Relaxed structures: Pm-3m ZrRu(100) on P21/c HfO2(11-1)

4 cells of ZrRu(100) on 1 of HfO2(11-1), with [001] along [101]; the film is strained by +3.3% and −0.4% in the plane and −0.5% along its normal. The learned potential PET-MAD placed the film on the substrate, for up to three pairs of terminations. DFT then relaxed up to 6 Å on each side of the interface, with the rest of the substrate held and the rest of the film rigid, and the same atoms of each slab alone.

The interface (24 Hf, 48 O, 16 Ru and 16 Zr atoms), relaxed in r2SCAN+rVV10:
104
Lattice="6.7011 0 0 3.2166 6.506 0 0 0 44.8" pbc="T T F"
O 4.355 2.137 6.956
O 1.394 1.304 7.402
O 6.086 4.485 7.501
O 5.948 0.157 7.906
Hf 6.097 2.254 7.851
O 3.078 4.288 8.064
Hf 4.458 5.872 8.125
Hf 2.988 2.244 8.387
Hf 7.857 5.16 8.412
O 3.2 0.106 8.91
O 7.709 3.191 9.114
O 4.912 2.403 9.446
O 4.22 6.134 10.087
O 8.156 5.437 10.469
O 2.738 2.02 10.687
Hf 6.169 6.36 11.011
Hf 7.93 3.392 11.25
O 5.993 4.32 11.165
Hf 4.686 2.76 11.439
O 6.627 1.845 11.553
Hf 9.644 6.339 11.716
O 3.189 4.167 12.015
O 4.452 0.744 12.224
O 4.879 6.458 12.594
O 7.72 3.814 13.263
O 4.93 3.023 13.634
O 9.41 6.116 13.843
Hf 2.956 3.932 14.152
O 2.761 1.908 14.293
Hf 4.698 1.02 14.412
Hf 1.467 0.35 14.584
O 6.621 5.967 14.703
Hf 6.426 3.943 14.844
O 6.673 1.759 15.153
O 4.452 4.853 15.362
O 8.363 4.062 15.732
O 4.503 1.417 16.402
O 1.714 0.626 16.772
O 6.194 3.72 16.981
Hf 6.441 1.535 17.291
O 9.462 6.017 17.431
Hf 4.698 5.129 17.55
Hf 8.168 4.459 17.722
O 3.404 3.57 17.841
Hf 3.209 1.546 17.982
O 6.673 5.868 18.291
O 1.235 2.456 18.5
O 5.147 1.665 18.871
O 4.503 5.526 19.54
O 8.419 4.729 19.912
O 2.973 1.321 20.121
Hf 6.441 5.64 20.44
O 6.254 3.617 20.607
Hf 1.488 2.73 20.686
Hf 4.955 2.036 20.861
O 6.896 1.166 20.976
Hf 3.199 5.66 21.123
O 3.475 3.472 21.423
O 4.708 0.047 21.637
O 5.176 5.8 22.053
O 8.042 3.055 22.698
O 5.174 2.305 23.031
O 2.949 5.422 23.25
Hf 3.288 3.225 23.552
Hf 4.974 0.311 23.985
O 3.029 1.172 24.018
Hf 4.826 6.182 24.026
Hf 6.681 3.211 24.231
O 6.971 5.235 24.419
O 6.946 1.156 24.65
O 4.745 4.226 24.709
O 2.042 3.264 25.175
Zr 2.664 1.491 26.454
Zr 5.931 1.262 26.738
Zr 8.578 4.72 26.673
Zr 5.362 4.637 26.797
Ru 3.893 2.977 28.323
Ru 7.189 3.037 28.332
Ru 3.799 6.205 28.335
Ru 7.123 6.265 28.329
Zr 2.246 1.38 29.873
Zr 5.59 1.363 29.955
Zr 5.495 4.623 29.995
Zr 8.842 4.614 29.951
Ru 3.873 2.996 31.533
Ru 7.231 2.992 31.529
Ru 3.816 6.251 31.532
Ru 7.158 6.259 31.536
Zr 2.237 1.373 33.186
Zr 5.588 1.373 33.186
Zr 5.521 4.625 33.186
Zr 8.871 4.625 33.186
Ru 3.877 2.995 34.717
Ru 7.228 2.995 34.717
Ru 3.811 6.248 34.717
Ru 7.161 6.248 34.717
Zr 2.237 1.367 36.483
Zr 5.587 1.367 36.483
Zr 5.52 4.62 36.483
Zr 8.871 4.62 36.483
Ru 3.878 2.993 37.736
Ru 7.228 2.993 37.736
Ru 3.811 6.246 37.736
Ru 7.161 6.246 37.736

The strained slab of Pm-3m ZrRu(100) alone (16 Ru and 16 Zr atoms), relaxed in r2SCAN+rVV10:
32
Lattice="6.7011 0 0 3.2166 6.506 0 0 0 24" pbc="T T F"
Zr 2.304 1.353 6.55
Zr 5.581 4.604 6.542
Zr 8.932 4.604 6.542
Zr 5.655 1.354 6.55
Ru 3.935 2.977 8.03
Ru 7.286 2.976 8.029
Ru 3.881 6.23 8.029
Ru 7.231 6.232 8.029
Zr 2.298 1.349 9.724
Zr 5.648 1.348 9.725
Zr 5.583 4.601 9.72
Zr 8.933 4.602 9.72
Ru 3.939 2.975 11.286
Ru 7.29 2.975 11.286
Ru 3.872 6.227 11.286
Ru 7.222 6.227 11.286
Zr 2.296 1.348 12.949
Zr 5.647 1.348 12.949
Zr 5.58 4.601 12.949
Zr 8.93 4.601 12.949
Ru 3.937 2.971 14.48
Ru 7.287 2.971 14.48
Ru 3.87 6.223 14.48
Ru 7.22 6.223 14.48
Zr 2.296 1.342 16.247
Zr 5.647 1.342 16.247
Zr 5.58 4.595 16.247
Zr 8.93 4.595 16.247
Ru 3.937 2.969 17.5
Ru 7.288 2.969 17.5
Ru 3.87 6.222 17.5
Ru 7.221 6.222 17.5

The interface (24 Hf, 48 O, 16 Ru and 16 Zr atoms), relaxed in r2SCAN+rVV10:
104
Lattice="6.7011 0 0 3.2166 6.506 0 0 0 44.8" pbc="T T F"
O 4.355 2.137 7.179
O 1.394 1.304 7.625
O 6.086 4.485 7.724
O 5.948 0.157 8.129
Hf 6.097 2.254 8.074
O 3.078 4.288 8.287
Hf 4.458 5.872 8.348
Hf 2.988 2.244 8.61
Hf 7.857 5.16 8.634
O 3.2 0.106 9.132
O 7.709 3.191 9.337
O 4.912 2.403 9.669
O 4.22 6.134 10.309
O 8.156 5.437 10.692
O 2.738 2.02 10.909
Hf 6.169 6.36 11.233
O 5.993 4.32 11.388
Hf 7.93 3.392 11.473
Hf 4.686 2.76 11.662
O 6.627 1.845 11.776
Hf 9.644 6.339 11.939
O 3.189 4.167 12.238
O 4.452 0.744 12.446
O 4.879 6.458 12.817
O 7.72 3.814 13.486
O 4.93 3.023 13.857
O 9.41 6.116 14.066
Hf 2.956 3.932 14.375
O 2.761 1.908 14.515
Hf 4.698 1.02 14.635
Hf 1.467 0.35 14.807
O 6.621 5.967 14.926
Hf 6.426 3.943 15.066
O 6.673 1.759 15.376
O 4.452 4.853 15.585
O 8.363 4.062 15.955
O 4.503 1.417 16.625
O 1.714 0.626 16.995
O 6.194 3.72 17.204
Hf 6.441 1.535 17.513
O 9.462 6.017 17.654
Hf 4.698 5.129 17.773
Hf 8.168 4.459 17.945
O 3.404 3.57 18.064
Hf 3.209 1.546 18.205
O 6.673 5.868 18.514
O 1.235 2.456 18.723
O 5.147 1.665 19.094
O 4.503 5.526 19.763
O 8.41 4.74 20.142
O 2.976 1.325 20.341
Hf 6.431 5.649 20.664
O 6.236 3.632 20.844
Hf 1.478 2.733 20.901
Hf 4.942 2.053 21.086
O 6.875 1.174 21.168
Hf 3.213 5.662 21.362
O 3.453 3.466 21.66
O 4.702 0.042 21.906
O 5.161 5.89 22.259
O 8.012 3.064 22.912
O 5.134 2.234 23.224
O 2.959 5.38 23.451
Hf 3.187 3.212 23.814
Hf 5.063 0.292 24.087
Hf 4.977 6.144 24.283
O 3.127 1.213 24.355
Hf 6.646 3.153 24.419
O 6.94 5.244 24.361
O 7.013 1.105 24.485
O 4.79 4.14 24.648
O 2.03 3.655 25.532
Ru 3.735 1.249 26.523
Ru 3.986 4.484 26.532
Ru 6.898 4.745 26.531
Ru 7.005 1.18 26.575
Zr 2.005 2.977 27.644
Zr 5.4 2.912 27.932
Zr 8.662 6.187 27.912
Zr 5.297 6.264 28.003
Ru 3.749 1.32 29.594
Ru 7.084 1.319 29.603
Ru 3.665 4.564 29.588
Ru 7.017 4.564 29.587
Zr 5.38 2.945 31.139
Zr 2.03 2.951 31.07
Zr 8.665 6.188 31.141
Zr 5.313 6.204 31.17
Ru 3.74 1.321 32.777
Ru 7.09 1.321 32.777
Ru 3.673 4.574 32.777
Ru 7.023 4.574 32.777
Zr 2.035 2.95 34.369
Zr 5.386 2.95 34.369
Zr 5.319 6.203 34.369
Zr 8.669 6.203 34.369
Ru 3.74 1.32 36.069
Ru 7.09 1.32 36.069
Ru 3.673 4.573 36.069
Ru 7.023 4.573 36.069
Zr 2.033 2.953 37.558
Zr 5.383 2.953 37.558
Zr 5.316 6.205 37.558
Zr 8.667 6.205 37.558

The strained slab of Pm-3m ZrRu(100) alone (16 Ru and 16 Zr atoms), relaxed in r2SCAN+rVV10:
32
Lattice="6.7011 0 0 3.2166 6.506 0 0 0 24" pbc="T T F"
Ru 3.737 1.374 6.55
Ru 7.088 1.374 6.55
Ru 3.67 4.627 6.55
Ru 7.021 4.627 6.55
Zr 2.028 3 7.809
Zr 5.379 3 7.809
Zr 5.311 6.253 7.809
Zr 8.662 6.253 7.809
Ru 3.737 1.373 9.546
Ru 7.088 1.373 9.546
Ru 3.67 4.626 9.546
Ru 7.021 4.626 9.546
Zr 2.03 2.999 11.063
Zr 5.38 2.999 11.063
Zr 5.313 6.252 11.063
Zr 8.664 6.252 11.063
Ru 3.739 1.372 12.713
Ru 7.09 1.372 12.713
Ru 3.672 4.625 12.713
Ru 7.023 4.625 12.713
Zr 2.035 3.001 14.305
Zr 5.385 3.001 14.305
Zr 5.318 6.254 14.305
Zr 8.669 6.254 14.305
Ru 3.739 1.371 16.005
Ru 7.089 1.371 16.005
Ru 3.672 4.623 16.005
Ru 7.022 4.623 16.005
Zr 2.032 3.003 17.493
Zr 5.383 3.003 17.493
Zr 5.316 6.256 17.493
Zr 8.666 6.256 17.493
